Relaxed structures: amorphous As17Ge11Ga6Te66

A learned potential made each cell by melting and quenching, and DFT then relaxed it at 0 K.

A cell of the glass, with its volume free (As16Ga6Ge11Te64), relaxed in r2SCAN+rVV10:
97
Lattice="14.8296 0 0 0 14.8296 0 0 0 14.8296" pbc="T T T"
Te 3.559 13.085 0.752
Te 13.953 12.637 0.944
Te 11.501 2.783 1.031
Ga 10.122 10.637 1.335
Te 11.033 5.795 1.424
As 6.005 13.44 1.614
Ge 6.652 2.721 1.727
Te 6.285 9.088 1.724
Te 6.94 5.288 1.777
Te 2.559 10.731 1.8
Te 0.865 7.851 2.131
Te 11.452 8.61 2.234
Te 4.171 2.084 2.389
As 12.447 14.163 2.467
Te 14.433 1.123 2.559
Te 8.544 1.344 2.857
Ga 6.612 11.411 2.893
Te 13.848 5.17 3.152
Te 9.176 12.165 3.214
As 12.552 2.818 3.475
Te 4.457 8.012 3.57
Ge 5.157 14.71 3.554
Te 8.574 6.901 4.103
As 0.533 11.912 4.126
Ge 6.084 6.104 4.166
Te 14.777 9.315 4.311
Ge 13.083 12.891 4.485
Te 1.225 4.651 4.899
Te 1.117 0.716 4.996
As 3.543 13.464 4.995
Te 7.018 0.827 5.114
Te 5.216 11.273 5.154
Te 11.246 11.329 5.484
Te 9.48 4.145 5.862
Te 5.103 4.477 5.881
Te 12.226 7.263 5.981
Te 13.109 0.076 6.224
Te 8.878 8.839 6.241
Te 10.258 14.677 6.37
Te 1.232 11.609 6.637
As 0.875 6.624 6.657
Te 13.774 3.306 6.954
Te 7.206 12.388 7.124
As 6.423 8.306 7.156
Ga 7.303 4.408 7.356
Te 4.448 14.287 7.37
Ge 9.932 2.204 7.552
As 10.156 6.877 7.609
As 13.596 5.824 7.694
Ga 14.319 13.147 7.856
Te 2.241 1.12 7.951
Te 12.708 11.031 8.082
Te 2.429 5.509 8.474
As 5.94 10.428 8.474
Te 7.71 2.332 8.985
Te 7.161 6.563 8.965
Te 11.984 2.773 9.068
Te 10.091 10.89 9.522
Te 8.838 13.557 9.472
Te 2.65 10.135 9.565
Te 0.723 14.431 9.782
Te 11.02 7.896 9.931
Te 13.947 8.142 10.004
As 0.824 4.235 10.215
Te 7.345 10.025 10.665
Ge 13.861 11.582 11.06
Te 4.767 13.806 11.064
Te 4.539 2.978 11.184
As 3.881 6.858 11.159
As 1.755 8.287 11.155
Ga 7.077 12.639 11.183
Te 12.53 13.977 11.161
As 8.591 4.913 11.36
Ga 3.405 11.651 11.553
Te 14.111 5.926 11.665
Ge 2.694 4.789 11.752
Ge 6.477 4.192 12.529
Te 14.413 2.211 12.602
Te 10.671 3.749 12.605
Te 12.198 10.236 12.701
Te 1.118 11.948 12.932
Te 8.752 6.895 13.107
Te 4.873 10.235 13.187
Te 5.426 6.492 13.375
Ge 1.312 9.353 13.382
Te 10.847 14.029 13.373
Te 1.617 0.654 13.638
As 11.284 6.097 13.582
Te 8.021 12.93 13.78
Te 7.224 2.173 14.081
Ge 3.746 2.267 14.076
Te 8.386 10.234 14.238
Te 2.298 4.655 14.397
Ge 11.731 11.853 14.683
Te 14.253 3.896 14.765
Te 14.004 8.697 14.796
As 3.277 8.96 14.761

A cell of the glass, with its volume free (As18Ga6Ge11Te68), relaxed in r2SCAN+rVV10:
103
Lattice="15.1826 0 0 0 15.1826 0 0 0 15.1826" pbc="T T T"
Te 10.015 0.018 0.123
Te 6.211 13.503 0.197
Te 3.012 9.486 0.439
Te 8.073 2.238 0.604
Ge 12.738 11.53 0.717
Te 3.496 13.854 0.778
As 14.707 12.898 1.214
Ge 14.427 4.041 1.467
As 12.023 3.478 1.852
Te 14.327 6.565 2.147
Te 6.578 7.586 2.128
As 7.776 9.945 2.23
Te 10.249 7.746 2.317
Te 4.397 1.579 2.388
Ga 4.106 8.161 2.48
Te 5.82 11.723 2.546
Te 2.924 5.809 2.843
Ge 11.884 5.803 2.798
Te 0.84 11.234 2.81
As 1.048 3.037 2.886
Te 11.298 11.641 2.865
Te 0.778 0.446 3.104
Te 5.559 3.977 3.212
Te 8.072 2.563 3.326
Te 13.303 0.26 3.75
Te 8.017 13.658 3.799
As 12.905 9.959 4.196
As 14.341 11.894 4.775
Te 3.384 9.231 4.875
Te 4.1 14.444 4.862
Te 14.974 3.782 5.041
Ga 2.228 6.859 5.155
Te 10.261 14.748 5.179
Te 11.155 5.78 5.342
Te 7.776 9.731 5.314
Te 10.644 3.06 5.436
Te 14.859 7.309 5.492
Ge 14.104 1.489 5.928
Ge 7.29 12.214 5.862
As 4.794 12.205 6.092
Ga 5.562 8.834 6.337
Te 11.382 10.112 6.332
Te 6.97 1.195 6.549
Te 6.279 6.323 6.45
Te 0.812 0.018 6.993
Te 0.326 11.005 7.004
As 4.313 0.522 7.115
Te 3.328 5.28 7.207
As 9.245 0.031 7.52
Te 12.29 2.339 7.614
Ge 13.118 11.13 8.016
As 6.939 3.327 8.126
As 0.113 7.419 8.084
Te 8.587 12.772 8.069
Te 4.508 13.415 8.383
Te 0.684 4.862 8.501
Ga 7.696 6.857 8.644
Te 12.332 13.561 8.615
Te 5.189 9.989 8.714
As 2.766 8.876 8.899
Te 9.811 5.416 9.103
Te 12.856 7.355 9.055
Te 9.038 9.087 9.073
Ge 14.62 14.7 9.156
As 9.107 2.909 9.284
Ge 3.651 6.646 9.503
Te 4.958 2.584 9.72
Te 13.014 9.805 10.256
Te 0.953 13.021 10.477
Te 1.926 1.854 10.616
Te 14.201 1.643 10.677
Te 6.022 6.59 10.726
As 2.248 5.459 11.101
Te 6.947 12.1 11.152
Te 1.909 9.416 11.32
Te 11.389 0.714 11.385
As 4.247 14.342 11.425
Te 8.033 15.037 11.644
Ga 6.028 3.98 11.664
As 0.547 7.175 11.698
Te 8.509 9.814 11.72
Te 8.488 2.883 11.832
As 1.925 14.919 12.11
Te 4.355 11.87 12.286
Te 10.07 7.144 13.031
As 13.776 13.994 12.993
Te 12.495 5.67 13.145
Ge 3.633 6.332 13.102
Te 5.745 0.443 13.207
Ge 11.535 1.6 13.835
Te 4.897 8.589 13.833
Te 4.968 4.271 14.043
Te 0.441 12.359 13.998
Te 11.505 12.9 13.987
Te 0.125 3.941 14.088
Te 1.201 6.678 14.312
Te 13.936 0.891 14.695
Ge 11.298 3.951 14.724
Te 13.149 9.301 14.71
Te 8.833 4.823 14.785
Te 8.796 10.675 14.937
Te 3.159 1.245 14.998
Ga 10.622 8.728 15.103

A cell of the glass, with its volume free (As16Ga6Ge11Te64), relaxed in r2SCAN+rVV10:
97
Lattice="14.7302 0 0 0 14.7302 0 0 0 14.7302" pbc="T T T"
Ga 1.274 9.343 0.05
Ge 1.648 2.58 0.085
Te 8.376 0.803 0.353
Te 12.543 7.098 0.602
Te 14.066 13.826 0.723
Te 3.263 10.897 0.798
Te 4.469 0.21 1.3
Te 7.656 12.977 1.4
Te 4.277 6.938 1.522
Ge 5.639 2.666 1.652
Te 12.846 1.329 1.834
Te 8.64 5.6 1.799
Ge 14.537 8.407 1.831
Ga 10.593 7.212 2.413
Te 7.109 9.503 2.462
Te 9.947 9.813 2.497
Ge 1.735 2.301 2.578
As 2.227 14.625 2.768
Ga 9.046 0.976 2.886
Ge 13.386 5.274 2.874
Te 3.515 9.333 3.09
Te 13.33 10.391 3.071
As 5.782 13.608 3.218
Te 10.06 13.295 3.336
Te 3.769 3.798 3.377
Te 0.852 6.653 3.455
Te 10.484 3.006 3.735
As 6.914 6.023 3.76
Te 6.826 1.003 4.333
Te 14.487 2.838 4.277
Te 11.648 6.621 4.745
Te 2.063 11.351 4.812
Te 12.495 14.072 4.759
Te 7.606 8.255 4.922
Ga 12.671 9.042 5.241
Te 2.896 14.585 5.27
Ga 3.572 2.367 5.569
Te 7.863 4.459 5.679
Te 6.355 11.547 5.715
As 11.594 1.731 5.776
Te 1.451 3.766 6.569
Te 10.83 10.384 6.559
Ge 3.911 10.911 6.579
Te 0.066 8.522 6.686
As 9.528 0.682 6.794
As 5.522 4.934 6.812
Te 3.832 8.349 6.81
Ge 12.264 12.503 6.941
Te 12.233 4.382 7.525
Te 6.847 13.605 7.455
Te 5.106 2.48 7.637
As 14.683 12.175 7.735
Te 13.873 1.043 8.112
As 1.731 1.655 8.211
Ge 6.123 8.547 8.338
Te 8.92 2.71 8.417
Te 9.515 6.792 8.611
Te 10.929 14.042 8.622
Te 3.47 12.443 8.728
As 14.165 9.983 8.771
As 12.093 6.667 8.933
Te 6.089 5.94 9.165
Te 1.355 6.256 9.339
Te 7.783 11.904 9.436
As 13.145 3.155 9.681
As 1.655 9.557 9.936
Te 14.585 13.637 9.969
Te 7.823 0.888 10.31
Te 3.381 4.676 10.305
Ge 8.745 8.807 10.252
Ge 5.357 11.565 10.387
As 11.142 1.955 10.568
Te 1.589 2.476 10.71
Te 4.935 9.058 10.767
Te 11.242 9.338 11.227
As 0.576 7.837 11.346
Te 12.241 5.664 11.387
Te 3.885 0.372 11.536
As 10.107 4.094 11.503
Te 1.415 11.594 11.642
Te 10.991 12.057 11.607
Te 5.887 2.274 11.844
Te 12.562 0.712 12.412
Te 8.5 7.352 12.673
Te 5.219 12.833 12.655
Te 6.144 5.922 12.997
Te 2.293 7.287 13.405
Te 14.225 10.681 13.407
Te 7.759 9.875 13.699
Te 1.475 0.083 13.878
Te 14.624 4.277 14.029
Ge 4.928 8.193 13.995
Te 10.235 3.728 14.077
Ga 12.619 2.604 14.209
Te 3.998 3.567 14.243
Te 10.823 12.356 14.409
As 10.303 9.816 14.516

A cell of the glass, with its volume free (As18Ga6Ge11Te68), relaxed in r2SCAN+rVV10:
103
Lattice="15.2176 0 0 0 15.2176 0 0 0 15.2176" pbc="T T T"
Te 12.466 11.327 0.1
Te 13.404 3.674 0.174
As 15.014 10.747 0.209
Te 6.639 12.864 0.327
Te 4.136 3.472 0.466
Te 3.008 12.641 0.586
Te 3.292 0.298 0.786
Ga 5.879 0.085 1.111
Te 5.396 7.796 1.228
As 12.182 14.918 1.163
As 0.43 12.909 1.261
Te 1.738 5.235 1.498
Te 9.382 8.919 1.484
As 7.802 6.783 1.554
Te 0.277 1.183 2.034
As 13.349 5.664 1.957
As 9.805 15.186 1.975
Te 10.815 5.002 2.445
Te 2.315 8.97 2.409
As 15.035 9.746 2.494
As 12.949 1.483 2.688
As 7.377 3.244 2.782
Ga 5.074 3.988 2.874
As 3.337 11.279 3.012
Ga 1.153 3.343 3.324
Te 5.739 10.391 3.314
Te 9.554 12.88 3.273
Te 6.748 0.763 3.49
As 0.383 11.936 3.572
Te 13.002 12.322 3.575
Te 4.659 6.461 3.739
Te 12.428 8.25 4.095
Ge 13.315 14.847 4.321
Te 3.439 2.613 4.512
Ge 10.793 6.314 4.749
Te 6.094 12.901 4.7
Te 14.437 4.041 4.948
Te 8.161 6.682 4.946
Ge 7.981 4.003 5.016
Te 0.56 0.023 5.056
Te 10.229 2.608 5.379
Te 8.73 9.974 5.383
Ge 9.917 13.537 5.81
Te 0.786 6.16 5.885
Te 3.687 13.554 5.928
Ge 14.058 7.918 6.139
Te 3.992 4.867 6.301
Te 11.882 15.067 6.479
Te 2.62 8.971 6.631
Te 0.14 10.157 6.594
Te 10.614 11.28 6.924
Te 11.491 5.122 7.034
Te 6.605 3.397 7.161
Te 6.871 8.638 7.152
Te 8.026 14.611 7.219
Ge 8.868 1.874 7.531
Te 0.283 13.804 7.45
Te 12.515 7.492 8.186
Te 5.895 11.171 8.281
Te 2.447 1.213 8.561
Te 13.303 2.326 8.597
Te 4.387 14.403 8.56
Te 4.995 6.679 8.861
Ge 3.025 8.321 9.166
Te 3.681 3.559 9.388
Ge 14.314 15.194 9.369
Te 10.75 1.853 9.703
Te 9.723 9.655 9.757
Te 12.522 13.437 10.036
As 14.635 9.413 10.12
Ge 4.073 10.391 10.091
Te 2.156 12.17 10.073
As 10.271 4.477 10.342
As 0.941 7.385 10.288
Ga 7.599 11.064 10.403
Te 7.583 1.316 10.772
Te 7.757 4.104 10.924
Te 8.716 7.388 10.99
Te 0.856 0.329 11.299
Te 14.133 5.214 11.318
Te 8.368 13.289 11.541
As 0.651 10.8 11.738
Ge 13.948 12.356 11.946
Te 12.944 8.675 12.047
Te 3.922 3.461 12.127
Te 5.729 10.209 12.232
Te 4.208 14.4 12.18
Ga 5.497 1.403 12.438
Te 1.972 7.525 12.691
As 12.008 11.053 12.741
Te 11.606 4.577 12.759
Ga 6.159 12.877 12.883
As 9.821 7.479 13.38
Te 14.768 14.281 13.483
Ge 15.113 6.155 13.552
Te 11.527 0.811 14.038
Te 8.777 9.793 14.184
Te 7.924 5.859 14.302
Te 9.819 3.043 14.445
As 0.651 4.07 14.624
Te 6.587 2.114 14.776
Te 9.199 14.187 14.78
Te 13.473 7.494 15.18

A cell of the glass, with its volume free (As16Ga6Ge11Te64), relaxed in r2SCAN+rVV10:
97
Lattice="14.8337 0 0 0 14.8337 0 0 0 14.8337" pbc="T T T"
Te 8.141 1.839 0.09
Te 10.154 4.977 0.076
Te 4.846 5.208 0.075
Ge 13.059 4.176 0.249
Ga 13.82 7.959 0.226
Te 0.843 2.945 0.351
Te 14.126 13.602 0.425
Te 8.207 10.98 0.823
As 3.912 1.552 0.998
Te 2.388 14.009 1.282
Ge 10.088 0.839 1.445
Ga 5.671 7.356 1.354
Te 6.449 13.152 1.352
Ge 1.75 6.585 1.929
Ga 10.24 12.411 1.87
Te 8.176 7.396 2.082
As 2.558 8.979 2.175
Te 6.223 1.407 2.298
Te 12.037 2.238 2.541
Te 14.043 6.619 2.493
Ge 13.7 0.181 2.718
As 0.585 3.292 2.926
Te 12.232 11.09 2.904
As 8.051 9.747 3.234
Te 2.795 4.668 3.411
Te 9.251 14.243 3.448
Te 1.288 0.818 3.711
As 5.617 10.333 3.676
Te 4.611 7.91 3.809
Te 0.888 10.131 3.804
Te 8.953 3.855 3.872
Te 10.929 7.846 4.497
Te 12.894 13.224 4.521
Te 4.275 1.683 4.721
Te 5.848 4.459 5.296
Ga 10.616 5.37 5.254
As 7.222 6.704 5.646
Te 12.773 4.045 5.839
As 1.789 8.861 5.879
Te 0.157 6.776 5.957
Te 8.967 2.051 6.058
Ge 5.934 10.981 6.098
Te 6.95 13.357 6.076
Te 2.798 12.977 6.258
Ge 12.58 8.913 6.356
Ga 4.722 14.7 6.552
As 3.929 5.403 6.902
Te 7.993 9.588 7.026
Te 11.184 11.314 6.959
Te 1.828 2.964 7.311
Te 5.522 7.606 7.408
Te 8.997 5.782 7.462
Te 0.288 10.406 7.471
As 3.871 10.95 7.478
As 7.661 3.544 7.909
As 11.536 3.188 7.991
Te 12.036 0.574 8.127
Te 0.475 0.694 8.2
Te 1.28 6.62 8.537
Te 9.308 14.757 8.604
Te 12.016 7.696 8.661
Te 5.149 0.777 9.039
Te 12.694 12.047 9.103
Ge 14.427 8.513 9.181
Te 4.773 4.938 9.338
Ge 3.411 2.716 9.374
Te 8.143 10.627 9.637
As 6.675 12.866 9.596
Te 13.219 4.243 9.734
As 4.403 11.822 9.764
As 9.111 3.607 10.094
Ge 14.529 2.125 10.257
Te 5.334 9.498 10.57
Te 8.895 1.13 11.042
Te 2.744 8.368 11.156
Te 9.636 7.305 11.308
Te 14.762 9.907 11.4
Te 1.859 2.836 11.533
Te 12.071 10.729 11.574
Te 1.601 13.401 11.813
Te 13.167 0.572 11.871
Te 7.175 3.886 11.856
Te 7.539 12.81 12.157
Te 7.267 6.628 12.51
Te 13.699 6.245 13.037
Te 11.407 2.959 13.305
As 0.52 0.418 13.381
Te 4.806 1.291 13.405
Ge 11.145 6.898 13.428
Ga 5.626 13.652 13.721
Ge 2.9 8.291 13.756
Te 3.258 12.369 13.782
As 2.396 5.958 14.413
Te 5.159 9.312 14.524
Te 11.164 13.893 14.604
Te 11.53 9.187 14.69
Te 0.888 9.763 14.789

A cell of the glass, with its volume free (As18Ga6Ge11Te68), relaxed in r2SCAN+rVV10:
103
Lattice="15.134 0 0 0 15.134 0 0 0 15.134" pbc="T T T"
Te 12.966 13.407 0.229
Te 1.574 0.574 0.676
As 14.011 0.724 0.692
Te 10.916 10.443 0.944
Ge 3.825 12.606 0.991
As 12.725 4.148 1.089
Te 14.692 9.417 1.187
Te 1.77 6.884 1.398
Te 6.873 2.886 1.497
Te 11.185 2.049 1.744
Te 3.389 4.548 1.681
As 5.696 6.084 1.696
Te 7.333 8.737 1.841
Ga 6.561 14.156 1.894
Te 9.414 5.744 2.006
Te 9.115 14.296 2.065
Te 4.472 8.336 2.208
Te 1.561 13.314 2.175
Te 14.925 3.407 2.386
Te 12.046 6.049 2.78
Te 5.445 11.987 2.923
Ge 9.072 3.31 3.062
Te 5.622 1.184 3.28
Te 0.264 5.738 3.768
Te 12.136 12.206 4.219
Te 1.204 10.762 4.32
Ga 8.904 14.118 4.624
Te 8.098 11.539 4.954
Te 0.315 14.984 4.995
Te 4.589 5.212 5.135
As 10.957 8.293 5.108
Te 12.522 2.614 5.21
Te 13.518 8.656 5.318
Ga 14.541 12.501 5.402
Te 3.622 2.726 5.612
Ge 10.577 10.696 5.697
As 10.142 3.653 5.772
As 7.128 4.724 5.837
Te 4.461 13.434 5.772
Te 7.157 0.678 5.917
Te 4.567 9.247 5.944
Te 10.952 14.818 6.031
Te 7.525 7.276 6.11
Te 13.97 4.707 6.259
As 2.68 10.962 6.494
Ga 6.532 12.19 7.042
As 9.449 1.665 7.079
Ge 9.965 7.286 7.141
Te 1.533 6.649 7.358
Te 14.821 0.5 7.636
Ga 13.864 9.572 7.759
Ga 0.072 3.05 7.911
Te 14.351 12.123 7.963
Te 10.61 4.977 8.075
Te 10.402 11.271 8.213
Te 3.377 14.402 8.227
Te 2.728 3.069 8.296
Te 1.334 9.206 8.332
Te 6.624 3.836 8.35
Te 5.553 10.204 8.391
Te 7.681 14.044 8.567
Ge 10.406 8.827 9.024
As 3.014 5.558 9.187
As 12.239 14.442 9.49
Te 12.833 8.156 9.697
Te 6.631 6.077 9.804
Ge 5.4 14.211 9.861
Te 14.345 3.863 10.251
Te 11.099 1.542 10.354
Te 1.58 12.177 10.941
As 1.603 4.59 11.055
Te 8.77 8.964 11.067
Te 14.34 14.326 11.058
Te 4.206 8.388 11.227
As 12.301 12.728 11.335
Te 5.328 1.214 11.402
Te 5.937 12.057 11.396
Te 2.576 1.047 11.59
Te 8.853 5.723 11.736
Te 8.201 3.002 11.767
As 0.929 6.828 11.869
Ge 3.65 10.884 11.949
Te 11.665 5.848 12.324
Te 14.674 9.957 12.453
As 10.708 9.86 12.553
As 4.323 5.171 12.813
Ge 11.588 1.309 12.898
Te 1.922 14.005 13.181
As 2.97 7.232 13.256
Ge 11.493 14 13.274
Te 8.933 13.509 13.491
Te 14.004 2.079 13.575
Te 14.435 5.895 13.765
Te 9.627 2.444 14.197
Ge 13.511 8.344 14.191
Ge 9.298 11.022 14.183
Te 3.124 3.379 14.304
Te 6.351 5.908 14.287
As 11.048 8.11 14.32
Te 6.933 9.917 14.475
Te 3.165 10.445 14.633
As 0.509 11.221 14.584
Te 5.164 14.388 14.826
